Relaxed point defects in InPO4 (Imma)

Each is one defect in a periodic cell, named by the atoms that it adds and removes. Nearby atoms may have rearranged, and its site needn't be the most stable one. Unless it was free, the lattice is the bulk crystal's, which may come from another functional.

O in place of one In atom (In17O73P18, charge -1), loosely relaxed in r2SCAN+rVV10:
108
Lattice="10.9632 0 0 5.4816 -6.8941 9.9123 5.4816 -6.8941 -9.9123" pbc="T T T"
O 9.403 -6.811 -8.463
O 12.489 -6.957 -8.423
P 13.687 -7.981 -8.253
P 8.223 -7.834 -8.283
O 14.86 -6.943 -8.052
O 7.034 -6.832 -8.08
O 8.455 -8.713 -7.075
O 13.464 -8.824 -7.028
O 16.448 -9.096 -6.732
In 5.483 -6.895 -6.636
O 5.36 -4.776 -6.397
O 8.342 -4.986 -6.163
O 13.447 -5.058 -6.118
O 14.878 -6.961 -5.13
O 7.005 -6.91 -5.127
In 8.242 -8.733 -5.006
P 8.164 -5.841 -4.959
O 15.173 -10.26 -4.928
In 13.641 -8.766 -4.935
P 13.729 -5.897 -4.915
O 9.383 -6.856 -4.819
O 12.528 -6.915 -4.698
P 10.95 -10.347 -4.059
O 7.967 -5.055 -3.695
O 14.012 -5.099 -3.672
O 10.935 -9.002 -3.367
O 11.014 -4.691 -3.436
In 10.897 -6.83 -3.346
O 8.021 -8.761 -2.918
O 13.756 -8.806 -2.745
P 10.98 -3.431 -2.603
O 9.393 -6.888 -1.86
O 12.441 -6.799 -1.816
P 8.227 -7.948 -1.671
O 9.691 -3.475 -1.711
O 6.785 -3.37 -1.661
O 12.257 -3.449 -1.671
In 2.719 -1.776 -1.667
In 8.281 -1.809 -1.676
P 13.554 -7.866 -1.615
In 8.153 -5.054 -1.627
In 13.752 -4.993 -1.619
O 4.212 -3.385 -1.629
O 7.019 -6.942 -1.453
O 14.764 -6.987 -1.252
P 5.511 -3.421 -0.736
O 13.584 -11.848 -0.473
O 8.49 -8.782 -0.452
O 19.452 -11.955 -0.365
O 13.05 -8.75 -0.349
O 16.573 -11.643 -0.148
O 16.448 -9.086 -0.123
O 5.563 -4.781 -0.084
In 16.435 -13.762 -0.009
In 16.482 -6.991 0.102
O 5.495 -2.166 0.101
O 8.568 -5.036 0.411
O 13.609 -4.921 0.448
O 8.439 -1.902 0.419
O 2.526 -1.783 0.397
P 16.473 -10.376 0.695
O 13.473 -8.304 0.957
O 12.728 -7.079 1.403
O 7.182 -6.908 1.438
O 12.031 -10.567 1.594
O 17.794 -10.319 1.564
P 8.353 -5.871 1.644
P 13.88 -5.836 1.613
In 19.106 -11.995 1.697
In 13.715 -11.722 1.652
O 15.302 -10.436 1.651
In 8.308 -8.756 1.652
O 15.222 -6.499 1.677
O 9.575 -10.434 1.759
O 9.552 -6.886 1.854
P 10.915 -10.45 2.605
O 13.443 -5.223 2.908
O 8.064 -5.023 2.85
O 10.893 -9.118 3.343
In 11.128 -7.045 3.321
O 10.821 -4.82 3.379
O 13.786 -8.638 3.625
O 7.959 -8.786 3.721
P 10.947 -3.456 4.019
O 9.45 -6.986 4.746
P 8.229 -7.963 4.944
P 13.715 -7.97 4.921
O 12.465 -6.925 4.94
In 8.359 -5.099 4.9
O 4.189 -3.499 4.921
O 12.255 -3.443 4.895
In 13.649 -5.087 5.031
O 6.774 -3.509 4.978
O 7.076 -6.889 5.146
O 14.876 -6.863 5.143
O 8.418 -8.809 6.176
O 13.62 -8.822 6.169
O 16.49 -8.997 6.598
In 5.494 -6.845 6.575
O 5.444 -4.696 6.705
O 8.484 -4.983 6.975
O 13.485 -4.956 7.102
O 14.917 -6.855 8.063
O 7.058 -6.81 8.05
P 8.271 -5.799 8.222
P 13.724 -5.838 8.297
O 9.443 -6.86 8.384
O 12.545 -6.886 8.453

O in place of one In atom (In17O73P18, charge -3), loosely relaxed in r2SCAN+rVV10:
108
Lattice="10.9632 0 0 5.4816 -6.8941 9.9123 5.4816 -6.8941 -9.9123" pbc="T T T"
O 12.527 -6.878 -8.445
O 9.387 -6.784 -8.449
P 13.67 -7.965 -8.308
P 8.237 -7.841 -8.254
O 14.894 -6.985 -8.051
O 7.017 -6.86 -8.029
O 13.411 -8.809 -7.087
O 8.497 -8.671 -7.024
In 16.432 -6.991 -6.555
O 5.276 -4.842 -6.62
O 8.213 -4.959 -6.074
O 13.503 -5.042 -6.041
O 14.843 -7.001 -5.102
O 6.977 -6.931 -5.056
In 13.496 -8.778 -4.987
O 15.116 -10.179 -4.881
In 8.311 -8.721 -4.947
O 17.677 -10.232 -4.847
P 13.726 -5.909 -4.836
P 8.106 -5.823 -4.849
O 12.484 -6.886 -4.675
O 9.36 -6.787 -4.739
P 10.939 -10.381 -4.116
O 10.911 -8.974 -3.563
O 14.004 -5.157 -3.566
O 7.883 -5.06 -3.575
O 11.004 -4.692 -3.461
O 10.945 -11.564 -3.171
In 10.906 -6.813 -3.215
O 13.459 -9.154 -2.887
O 8.204 -8.892 -2.898
P 10.961 -3.473 -2.56
O 15.025 -7.616 -1.916
O 6.675 -3.114 -1.897
O 12.575 -7.024 -1.798
O 9.425 -6.939 -1.768
In 8.342 -1.854 -1.832
P 13.573 -8.241 -1.707
P 8.242 -7.994 -1.675
O 9.653 -3.521 -1.716
O 12.251 -3.547 -1.653
In 2.663 -1.877 -1.666
O 7.004 -7.101 -1.583
O 4.168 -3.395 -1.556
In 7.709 -5.152 -1.433
In 13.823 -5.157 -1.445
O 15.115 -6.699 -0.752
P 5.549 -3.279 -0.806
O 13.536 -11.925 -0.454
O 8.45 -8.873 -0.454
O 19.47 -12.001 -0.353
O 13.482 -8.889 -0.346
O 5.892 -4.594 -0.176
O 16.478 -11.594 -0.149
In 16.453 -13.73 -0.018
O 5.472 -2.049 0.073
O 16.438 -9.007 0.335
O 8.407 -1.844 0.339
O 8.629 -5.036 0.418
O 2.514 -1.769 0.427
O 13.42 -4.736 0.545
P 16.46 -10.446 0.839
In 14.647 -8.195 1.272
O 7.094 -6.791 1.492
O 12.075 -10.421 1.612
In 8.005 -8.678 1.557
P 8.305 -5.86 1.649
In 13.581 -11.824 1.694
O 15.196 -10.503 1.739
O 17.759 -10.523 1.707
In 19.31 -11.978 1.78
O 9.566 -10.241 1.751
O 9.479 -6.921 1.849
O 12.591 -6.766 1.779
P 13.617 -5.57 1.795
O 14.992 -6.26 1.877
P 10.898 -10.383 2.584
O 8.164 -4.946 2.852
O 13.43 -4.671 3.002
In 11.064 -7.062 3.216
O 10.97 -2.264 3.186
O 14.179 -8.593 3.429
O 10.997 -9.178 3.498
O 7.94 -8.798 3.688
O 10.822 -4.866 3.66
P 10.932 -3.435 4.149
P 13.906 -7.93 4.748
O 9.467 -7.037 4.744
O 12.611 -7.004 4.701
P 8.226 -7.993 4.921
In 8.419 -5.106 4.886
O 4.167 -3.569 4.904
O 6.729 -3.611 4.886
In 13.572 -5.064 5.023
O 7.095 -6.893 5.121
O 14.98 -6.796 5.058
O 13.786 -8.846 5.938
O 8.389 -8.837 6.159
In 5.528 -6.823 6.554
O 16.511 -8.999 6.683
O 8.501 -5.078 6.979
O 13.489 -4.981 7.095
O 14.922 -6.877 8.017
O 7.047 -6.874 8.055
P 8.263 -5.869 8.236
P 13.729 -5.863 8.293
O 9.422 -6.923 8.42
O 12.553 -6.897 8.423

O in place of one In atom (In17O73P18, charge -2, atomic moments summing to 0.8 μB), loosely relaxed in r2SCAN+rVV10:
108
Lattice="10.9632 0 0 5.4816 -6.8941 9.9123 5.4816 -6.8941 -9.9123" pbc="T T T"
O 12.509 -6.934 -8.474
O 9.416 -6.785 -8.457
P 13.697 -7.964 -8.32
P 8.231 -7.794 -8.256
O 14.872 -6.943 -8.071
O 7.044 -6.783 -8.056
O 8.456 -8.642 -7.03
O 16.443 -9.052 -6.7
In 5.491 -6.871 -6.616
O 5.342 -4.757 -6.403
O 8.362 -5.007 -6.117
O 13.406 -5.046 -6.143
O 14.838 -6.927 -5.175
In 13.635 -8.764 -5.08
O 6.984 -6.896 -5.086
O 15.146 -10.292 -4.993
O 17.701 -10.324 -4.968
In 8.192 -8.74 -4.962
O 9.668 -10.327 -4.898
P 8.164 -5.852 -4.908
P 13.669 -5.89 -4.934
O 9.367 -6.879 -4.747
O 12.473 -6.919 -4.741
P 10.961 -10.349 -4.008
O 7.958 -5.056 -3.651
O 13.921 -5.109 -3.672
O 10.995 -4.756 -3.37
In 10.901 -6.896 -3.28
O 10.993 -9.05 -3.229
O 13.929 -8.781 -3.004
O 7.982 -8.742 -2.87
P 10.96 -3.465 -2.582
P 13.721 -7.945 -1.8
O 12.517 -6.963 -1.832
O 9.37 -6.891 -1.804
O 9.67 -3.485 -1.694
O 12.243 -3.464 -1.66
O 6.758 -3.38 -1.655
In 8.245 -1.817 -1.725
P 8.185 -7.939 -1.615
In 8.122 -5.06 -1.576
In 13.717 -5.06 -1.587
O 4.195 -3.426 -1.619
In 2.72 -1.824 -1.638
O 14.884 -7.01 -1.43
O 6.99 -6.935 -1.367
O 13.431 -9.06 -0.654
P 5.489 -3.43 -0.72
O 13.536 -11.913 -0.424
O 19.462 -11.95 -0.404
O 8.461 -8.79 -0.411
O 16.577 -11.611 -0.202
O 16.433 -9.072 -0.059
In 16.424 -13.736 -0.032
O 5.57 -4.768 -0.034
O 5.475 -2.144 0.077
In 16.355 -6.966 0.196
O 13.628 -4.892 0.435
O 8.459 -1.872 0.352
O 2.512 -1.752 0.432
O 8.491 -5.008 0.462
O 13.705 -8.52 0.581
P 16.489 -10.387 0.706
O 17.824 -10.343 1.547
O 7.094 -6.89 1.495
O 12.031 -10.52 1.615
In 19.162 -11.978 1.674
In 13.704 -11.684 1.7
O 15.376 -10.527 1.718
In 8.268 -8.737 1.679
O 12.515 -6.68 1.739
O 15.06 -6.543 1.715
P 8.275 -5.861 1.684
P 13.744 -5.753 1.704
O 9.585 -10.394 1.758
O 9.457 -6.885 1.869
P 10.911 -10.409 2.624
O 7.963 -1.952 2.783
O 8.027 -5.013 2.9
O 13.753 -4.818 2.914
In 11.142 -7.009 3.235
O 10.899 -4.779 3.312
O 10.88 -9.103 3.39
O 13.837 -8.756 3.64
O 7.982 -8.8 3.748
P 10.957 -3.45 4.006
O 9.464 -6.965 4.742
O 12.51 -6.924 4.849
P 13.728 -7.995 4.88
In 8.33 -5.097 4.948
P 8.263 -7.962 4.959
In 13.686 -5.097 4.956
O 6.754 -3.491 4.981
O 14.904 -6.906 5.114
O 7.089 -6.904 5.154
O 8.442 -8.796 6.2
O 13.57 -8.803 6.158
O 16.47 -9.055 6.572
In 5.483 -6.896 6.553
O 5.479 -4.74 6.692
O 8.452 -4.985 7.022
O 13.518 -4.972 7.045
O 7.038 -6.854 8.05
O 14.915 -6.868 8.047
P 8.234 -5.83 8.252
P 13.728 -5.836 8.256
O 9.419 -6.879 8.394
O 12.535 -6.866 8.428

P in place of one O atom (In18O71P19, charge +1), loosely relaxed in r2SCAN+rVV10:
108
Lattice="10.9632 0 0 5.4816 -6.8941 9.9123 5.4816 -6.8941 -9.9123" pbc="T T T"
O 9.332 -7.132 -8.572
O 12.483 -6.926 -8.366
P 13.683 -7.961 -8.226
O 6.997 -7.178 -8.191
O 14.866 -6.924 -8.04
O 13.501 -8.81 -7.002
O 16.466 -9.076 -6.654
In 16.435 -6.935 -6.62
O 5.553 -4.781 -6.606
O 8.494 -5.106 -6.294
O 13.56 -4.95 -6.094
O 7.071 -6.918 -5.221
O 14.919 -6.882 -5.105
P 8.257 -5.886 -5.027
O 12.236 -10.337 -4.89
O 17.705 -10.34 -4.918
In 8.235 -8.757 -4.924
In 13.701 -8.728 -4.922
P 13.743 -5.844 -4.9
O 9.671 -10.344 -4.801
O 9.436 -6.917 -4.804
O 12.538 -6.867 -4.778
P 10.978 -10.341 -3.935
O 8.024 -5.021 -3.825
O 13.939 -5.056 -3.643
O 10.953 -4.731 -3.452
In 10.986 -6.889 -3.317
O 11.005 -9.04 -3.168
O 7.983 -8.779 -2.886
O 13.914 -8.757 -2.845
P 10.934 -3.387 -2.762
O 19.009 -11.82 -2.712
O 9.417 -6.91 -1.873
O 12.233 -3.267 -1.909
O 12.495 -6.893 -1.801
O 9.694 -3.416 -1.777
In 2.843 -1.85 -1.823
P 8.226 -7.933 -1.676
In 8.272 -5.054 -1.735
O 4.275 -3.401 -1.737
In 8.243 -1.831 -1.655
P 13.685 -7.919 -1.621
In 13.69 -5.017 -1.588
O 6.815 -3.47 -1.609
O 7.048 -6.89 -1.503
O 14.867 -6.883 -1.428
P 5.507 -3.438 -0.755
O 13.468 -11.943 -0.458
O 8.444 -8.779 -0.457
O 13.471 -8.751 -0.387
O 19.423 -11.966 -0.287
O 16.406 -11.66 -0.047
O 16.427 -9.044 -0.046
In 5.515 -6.883 -0.038
O 5.389 -4.726 0.028
O 5.488 -2.153 0.035
In 5.525 -0.014 0.006
O 8.458 -5.007 0.354
O 8.397 -1.87 0.434
O 2.603 -2.373 0.51
P 16.42 -10.351 0.719
P 12.803 -4.123 0.661
O 7.062 -6.859 1.422
O 14.903 -6.733 1.418
In 13.662 -12.021 1.586
O 15.121 -10.356 1.607
O 17.709 -10.353 1.62
In 8.233 -8.73 1.586
P 8.258 -5.832 1.594
O 9.684 -10.35 1.7
O 12.274 -10.329 1.656
In 13.726 -8.676 1.658
P 2.732 -1.256 1.678
In 19.162 -11.955 1.761
O 9.446 -6.869 1.776
O 12.58 -6.672 1.869
P 13.823 -5.69 1.877
P 10.991 -10.35 2.569
O 8.054 -4.992 2.822
O 2.979 -2.048 2.916
O 14.214 -5.077 3.177
In 10.952 -6.899 3.297
O 10.993 -4.76 3.294
O 10.999 -9.054 3.355
O 7.951 -8.739 3.624
O 13.91 -8.705 3.724
P 10.958 -3.462 4.058
O 9.371 -6.9 4.706
O 12.473 -6.886 4.798
P 8.182 -7.928 4.859
In 8.186 -5.053 4.906
O 9.66 -3.455 4.939
P 13.657 -7.927 4.989
O 7.004 -6.898 5.095
O 14.823 -6.901 5.248
In 13.653 -5.053 5.169
O 8.424 -8.811 6.044
O 13.392 -8.795 6.186
O 16.309 -9.029 6.315
In 16.447 -6.902 6.603
O 5.527 -4.752 6.74
O 8.453 -5.087 6.996
O 7.059 -6.958 8.068
O 14.921 -6.876 8.126
P 8.226 -5.893 8.233
P 13.745 -5.848 8.365
O 9.418 -6.925 8.456
O 12.543 -6.877 8.464

P in place of one O atom (In18O71P19, charge +3), loosely relaxed in r2SCAN+rVV10:
108
Lattice="10.9632 0 0 5.4816 -6.8941 9.9123 5.4816 -6.8941 -9.9123" pbc="T T T"
O 12.528 -6.877 -8.451
O 9.354 -7.072 -8.394
P 13.695 -7.955 -8.296
O 6.982 -7.001 -8.167
O 14.909 -6.936 -8.158
O 13.489 -8.775 -7.064
O 16.447 -9.046 -6.669
In 16.421 -6.932 -6.661
O 5.622 -4.763 -6.659
O 13.563 -5.005 -6.237
O 8.786 -4.775 -6.24
O 7.215 -6.682 -5.411
O 14.934 -6.876 -5.176
In 8.241 -8.73 -5.007
In 13.705 -8.729 -5.012
P 8.378 -5.791 -4.975
P 13.747 -5.839 -4.992
O 9.68 -10.344 -4.927
O 12.247 -10.344 -4.913
O 9.524 -6.819 -4.852
O 12.547 -6.854 -4.81
P 10.965 -10.344 -4.008
O 13.964 -5.009 -3.761
O 8.113 -4.913 -3.811
O 10.965 -4.753 -3.388
In 11.012 -6.91 -3.288
O 10.943 -9.045 -3.233
O 7.904 -8.691 -2.973
O 13.98 -8.729 -2.965
P 10.98 -3.451 -2.607
O 9.35 -6.916 -1.883
O 12.566 -6.893 -1.865
P 13.722 -7.96 -1.715
P 8.138 -7.923 -1.702
In 8.23 -5.057 -1.668
In 13.736 -5.055 -1.695
O 6.778 -3.45 -1.658
O 9.689 -3.452 -1.704
O 4.224 -3.449 -1.66
O 12.268 -3.449 -1.729
In 2.774 -1.844 -1.702
In 8.231 -1.845 -1.665
O 6.961 -6.89 -1.465
O 14.912 -6.976 -1.381
P 5.493 -3.45 -0.74
O 13.406 -11.808 -0.565
O 13.407 -8.882 -0.567
O 19.261 -11.877 -0.491
O 8.298 -8.813 -0.495
In 5.461 -6.81 0.098
O 5.485 -4.724 0.057
O 5.488 -2.177 0.06
In 5.459 -0.091 0.099
O 8.387 -5 0.391
O 13.458 -4.909 0.371
O 2.498 -1.99 0.363
O 8.386 -1.903 0.393
O 15.751 -11.621 1.079
O 15.751 -9.071 1.077
In 13.616 -12.129 1.424
In 13.617 -8.561 1.422
O 7.049 -6.919 1.458
O 14.837 -6.725 1.516
In 19.308 -11.969 1.599
O 9.82 -10.345 1.571
In 8.345 -8.722 1.594
P 8.216 -5.843 1.614
P 13.639 -5.709 1.618
P 2.674 -1.194 1.614
O 12.456 -10.343 1.685
P 16.279 -10.346 1.723
O 17.805 -10.346 1.7
O 12.465 -6.796 1.749
O 9.429 -6.862 1.752
P 11.082 -10.344 2.517
O 8.01 -5.024 2.846
O 13.778 -4.888 2.861
O 2.809 -2.02 2.855
O 10.967 -4.752 3.242
O 11.102 -9.036 3.261
In 10.939 -6.868 3.252
O 14.268 -9.02 3.675
O 8.077 -8.786 3.67
P 15.357 -10.344 3.904
P 10.966 -3.452 4.017
O 12.695 -7.114 4.503
O 9.45 -6.92 4.737
P 8.263 -7.956 4.916
P 13.858 -8.003 4.94
In 8.22 -5.067 4.9
In 13.721 -5.065 4.912
O 9.668 -3.453 4.899
O 12.249 -3.451 4.923
O 15.004 -6.976 5.065
O 7.063 -6.941 5.102
O 13.593 -8.882 6.105
O 8.478 -8.793 6.144
O 16.444 -9.042 6.525
In 5.529 -6.884 6.626
O 5.46 -4.75 6.678
O 8.497 -5.063 6.947
O 13.385 -5.101 6.945
O 7.085 -6.901 8.046
O 14.833 -6.879 8.032
P 13.62 -5.872 8.215
P 8.241 -5.833 8.197
O 12.443 -6.906 8.45
O 9.432 -6.818 8.53

P in place of one O atom (In18O71P19, charge +5), loosely relaxed in r2SCAN+rVV10:
108
Lattice="10.9632 0 0 5.4816 -6.8941 9.9123 5.4816 -6.8941 -9.9123" pbc="T T T"
O 9.432 -7.104 -8.352
O 12.46 -6.979 -8.316
P 13.71 -7.961 -8.14
O 7.061 -6.993 -8.086
O 14.827 -6.852 -7.99
O 13.514 -8.791 -6.91
O 16.395 -9.047 -6.812
In 5.491 -6.869 -6.635
O 8.436 -4.827 -6.315
O 5.352 -4.693 -6.268
O 13.479 -4.989 -6.024
O 7.117 -6.75 -5.219
O 14.946 -6.94 -5.117
P 8.269 -5.686 -5.084
In 8.375 -8.546 -5.04
O 9.501 -6.693 -4.946
P 13.824 -5.868 -4.861
O 17.627 -9.944 -4.845
In 13.698 -8.73 -4.826
O 12.62 -6.881 -4.607
P 10.931 -10.317 -4.03
O 8.139 -4.842 -3.851
O 14.168 -5.106 -3.607
O 10.997 -8.941 -3.397
In 10.942 -6.735 -3.395
O 11.157 -4.592 -3.371
O 10.895 -11.55 -3.153
O 8.287 -8.835 -2.972
O 18.798 -11.895 -2.714
P 10.945 -3.269 -2.657
O 14.138 -8.4 -2.571
O 9.487 -6.859 -1.887
P 8.349 -7.955 -1.763
O 7.092 -6.958 -1.768
In 8.209 -5.044 -1.793
O 9.632 -3.383 -1.808
O 12.479 -6.682 -1.688
In 13.488 -4.771 -1.716
O 6.747 -3.453 -1.684
O 12.167 -3.149 -1.668
P 13.824 -12.6 -1.647
O 4.159 -3.386 -1.642
In 2.83 -1.675 -1.645
In 8.206 -1.851 -1.517
P 13.324 -7.949 -1.424
P 5.459 -3.541 -0.774
O 12.609 -8.942 -0.572
O 8.421 -8.698 -0.464
O 13.633 -11.718 -0.444
O 19.287 -11.965 -0.277
O 16.421 -9.141 -0.242
O 14.402 -7.211 -0.156
In 5.726 -7.06 -0.237
O 5.39 -4.969 -0.222
In 5.489 -0.18 0.12
O 5.513 -2.355 0.159
O 16.255 -11.731 0.317
O 8.362 -5.03 0.293
O 2.545 -1.973 0.387
O 13.571 -4.919 0.496
O 8.455 -1.89 0.532
P 16.324 -10.285 0.762
P 13.802 -6.265 1.043
In 13.043 -9.143 1.441
O 7.032 -6.872 1.429
In 13.881 -12.122 1.567
O 11.985 -10.911 1.559
O 14.974 -10.046 1.572
In 8.22 -8.736 1.617
O 12.618 -7.019 1.639
P 8.242 -5.827 1.552
O 17.592 -10.203 1.692
O 9.455 -6.865 1.697
P 2.699 -1.194 1.654
In 18.953 -11.973 1.81
O 9.522 -10.405 1.843
O 14.972 -6.414 2.15
P 10.873 -10.52 2.601
O 8.141 -5.019 2.809
O 2.849 -2.092 2.859
O 11.32 -9.047 2.971
In 10.89 -6.815 3.213
P 15.554 -7.512 3.28
O 14.155 -8.468 3.54
O 11.363 -4.722 3.507
O 8.062 -8.719 3.701
P 10.976 -3.313 4.035
O 12.603 -6.741 4.628
O 9.451 -6.892 4.758
O 15.045 -6.822 4.81
P 13.691 -7.781 4.922
In 8.221 -5.044 4.912
O 9.658 -3.435 4.866
P 8.233 -7.913 4.951
O 4.136 -3.506 4.968
O 6.757 -3.479 5.001
O 7.036 -6.868 5.137
In 13.335 -4.73 5.226
O 13.537 -8.621 6.097
O 8.414 -8.735 6.189
O 16.364 -8.878 6.451
In 5.584 -6.754 6.78
O 8.512 -4.935 6.99
O 14.828 -6.85 8.038
O 7.131 -6.734 8.161
P 13.63 -5.873 8.391
O 12.485 -6.96 8.532
O 9.506 -6.765 8.486

P in place of one O atom (In18O71P19, charge -1), loosely relaxed in r2SCAN+rVV10:
108
Lattice="10.9632 0 0 5.4816 -6.8941 9.9123 5.4816 -6.8941 -9.9123" pbc="T T T"
O 9.391 -6.885 -8.486
O 12.516 -6.92 -8.41
P 8.202 -7.909 -8.299
P 13.698 -7.942 -8.189
O 7.015 -6.882 -8.098
O 14.886 -6.91 -8.021
O 8.436 -8.739 -7.069
O 13.473 -8.759 -6.953
O 16.443 -9.042 -6.633
In 5.488 -6.887 -6.58
O 5.54 -4.739 -6.541
O 8.478 -5.048 -6.224
O 13.526 -4.987 -6.148
O 7.053 -6.881 -5.144
O 14.899 -6.865 -5.091
In 8.219 -8.751 -5.003
P 8.252 -5.854 -4.981
O 15.115 -10.264 -4.908
O 17.67 -10.317 -4.898
In 13.655 -8.705 -4.874
P 13.722 -5.822 -4.914
O 9.425 -6.899 -4.787
O 12.518 -6.842 -4.75
P 10.945 -10.359 -4.038
O 8.039 -5.01 -3.755
O 13.921 -4.997 -3.679
O 10.977 -4.739 -3.411
O 10.939 -9.047 -3.291
In 10.956 -6.885 -3.29
O 8.02 -8.785 -2.932
O 13.784 -8.822 -2.808
P 10.969 -3.458 -2.615
O 9.386 -6.906 -1.863
O 12.467 -6.893 -1.784
P 8.219 -7.964 -1.691
In 8.167 -5.071 -1.668
O 9.698 -3.482 -1.696
O 12.257 -3.449 -1.709
In 2.746 -1.836 -1.704
P 13.641 -7.949 -1.59
In 13.718 -5.067 -1.588
O 4.21 -3.425 -1.639
O 6.795 -3.39 -1.649
O 7.013 -6.953 -1.498
O 14.852 -6.929 -1.517
In 8.308 -1.835 -1.542
P 5.509 -3.442 -0.745
O 13.504 -11.907 -0.48
O 8.486 -8.823 -0.491
O 19.474 -11.919 -0.377
O 16.496 -9.176 -0.255
O 13.469 -8.728 -0.327
O 16.534 -11.72 -0.106
In 16.403 -6.994 -0.007
O 5.559 -4.765 -0.045
In 5.486 -0.037 -0.007
O 5.494 -2.167 0.073
O 8.585 -4.972 0.372
O 2.504 -1.845 0.382
O 13.526 -4.945 0.476
O 8.463 -1.914 0.52
P 16.498 -10.395 0.62
O 7.249 -6.918 1.278
O 15.23 -10.413 1.549
O 17.778 -10.33 1.547
In 13.694 -11.912 1.607
In 8.338 -8.737 1.591
P 8.349 -5.855 1.571
In 19.189 -11.95 1.685
O 9.745 -10.376 1.668
O 12.323 -10.251 1.749
In 13.903 -8.632 1.78
O 9.552 -6.859 1.792
O 12.499 -6.8 1.839
P 13.654 -5.704 1.785
P 15.448 -6.757 2.195
P 11.013 -10.324 2.613
O 8.023 -5.049 2.802
O 13.479 -4.741 2.96
In 11.002 -6.897 3.32
O 10.889 -9.048 3.404
O 10.8 -4.743 3.38
O 7.968 -8.751 3.654
O 13.688 -8.912 3.903
P 10.918 -3.422 4.094
O 9.383 -6.924 4.74
P 8.188 -7.942 4.9
O 12.434 -6.918 4.888
In 8.245 -5.054 4.871
In 13.638 -5.077 5.009
O 4.176 -3.489 4.965
O 6.747 -3.47 4.966
P 13.594 -7.989 5.073
O 7.009 -6.899 5.093
O 14.795 -6.956 5.207
O 8.382 -8.794 6.123
O 13.407 -8.751 6.346
O 16.431 -9.048 6.534
In 16.438 -6.898 6.572
O 5.463 -4.749 6.668
O 8.439 -5.042 6.964
O 13.515 -5.014 7.087
O 7.041 -6.885 8.035
O 14.95 -6.874 8.116
P 8.235 -5.855 8.208
P 13.752 -5.854 8.309
O 9.423 -6.889 8.399
O 12.578 -6.89 8.507

P in place of one O atom (In18O71P19, charge +2, atomic moments summing to 0.7 μB), loosely relaxed in r2SCAN+rVV10:
108
Lattice="10.9632 0 0 5.4816 -6.8941 9.9123 5.4816 -6.8941 -9.9123" pbc="T T T"
In 10.939 -6.946 -9.819
O 9.367 -7.006 -8.4
O 12.525 -6.914 -8.446
P 8.155 -7.995 -8.297
P 13.709 -7.962 -8.292
O 7.001 -6.901 -8.162
O 14.902 -6.928 -8.145
O 8.29 -8.843 -7.064
O 13.504 -8.797 -7.068
O 16.456 -9.035 -6.671
In 16.437 -6.891 -6.672
O 5.498 -4.744 -6.576
O 13.506 -5.018 -6.211
O 8.833 -4.767 -6.192
O 7.224 -6.656 -5.399
O 14.929 -6.878 -5.184
In 8.242 -8.715 -5.013
In 13.718 -8.732 -5.022
P 13.737 -5.851 -4.98
P 8.397 -5.777 -4.959
O 9.678 -10.344 -4.936
O 12.247 -10.344 -4.919
O 12.545 -6.876 -4.789
O 9.529 -6.824 -4.827
P 10.964 -10.344 -4.016
O 8.117 -4.918 -3.781
O 13.965 -5.025 -3.747
O 10.971 -4.753 -3.374
In 11.009 -6.916 -3.277
O 10.94 -9.05 -3.235
O 7.909 -8.69 -2.975
O 13.985 -8.73 -2.983
P 10.987 -3.452 -2.594
O 9.355 -6.922 -1.869
O 12.568 -6.896 -1.872
P 13.728 -7.963 -1.73
P 8.136 -7.922 -1.7
In 8.232 -5.058 -1.656
In 13.741 -5.062 -1.678
O 9.696 -3.451 -1.692
O 12.276 -3.45 -1.714
In 2.777 -1.839 -1.686
In 8.232 -1.843 -1.652
O 4.221 -3.45 -1.638
O 6.778 -3.451 -1.642
O 6.961 -6.882 -1.475
O 14.917 -6.976 -1.406
P 5.494 -3.45 -0.719
O 13.405 -11.803 -0.597
O 13.406 -8.889 -0.596
O 19.245 -11.884 -0.486
O 8.278 -8.807 -0.491
In 5.459 -6.848 0.093
O 5.489 -4.733 0.066
O 5.49 -2.167 0.067
O 8.422 -4.993 0.394
O 13.447 -4.98 0.383
O 2.485 -1.92 0.376
O 8.418 -1.91 0.398
O 15.922 -11.654 0.865
O 15.929 -9.035 0.861
In 13.672 -11.971 1.412
In 13.677 -8.719 1.412
O 7.047 -6.883 1.461
O 14.852 -6.789 1.513
In 19.239 -11.979 1.617
O 9.676 -10.344 1.639
O 12.217 -10.342 1.625
P 16.279 -10.344 1.575
In 8.275 -8.712 1.612
P 8.232 -5.835 1.617
P 13.64 -5.801 1.621
O 17.816 -10.348 1.727
O 9.424 -6.87 1.764
O 12.487 -6.896 1.757
P 10.955 -10.345 2.561
O 8.026 -5.001 2.84
O 13.777 -4.957 2.856
In 10.956 -6.906 3.242
O 10.976 -4.761 3.239
O 10.976 -9.056 3.342
O 14.314 -9.029 3.723
O 8.015 -8.772 3.694
P 15.434 -10.345 3.865
P 10.978 -3.452 4.001
O 12.703 -7.141 4.52
O 9.444 -6.919 4.726
P 8.251 -7.944 4.927
In 8.232 -5.063 4.888
In 13.722 -5.079 4.906
O 9.685 -3.453 4.892
O 12.264 -3.45 4.905
P 13.877 -8.019 4.957
O 15.007 -6.97 5.09
O 7.061 -6.919 5.122
O 13.6 -8.878 6.136
O 8.479 -8.777 6.157
O 16.452 -9.043 6.539
In 5.527 -6.878 6.637
O 5.458 -4.746 6.674
O 8.506 -5.066 6.928
O 13.391 -5.102 6.944
O 7.088 -6.9 8.037
O 14.837 -6.873 8.045
P 13.619 -5.873 8.217
P 8.248 -5.833 8.181
O 12.444 -6.912 8.44
O 9.437 -6.82 8.504
